Relaxed crystal structures

Cu2HgSiSe3S (Pmn21), relaxed in r2SCAN:
{"group": "Pmn2_1", "cell": {"a": 7.932, "b": 6.757, "c": 6.47}, "sites": [["Cu", "4b", 0.2385, 0.1816, 0], ["Hg", "2a", 0, 0.6442, -0.0114], ["Si", "2a", 0, 0.3176, 0.4867], ["S", "2a", 0, 0.2918, 0.1544], ["Se", "2a", 0, 0.647, 0.5795], ["Se", "4b", 0.2276, 0.157, 0.6273]]}
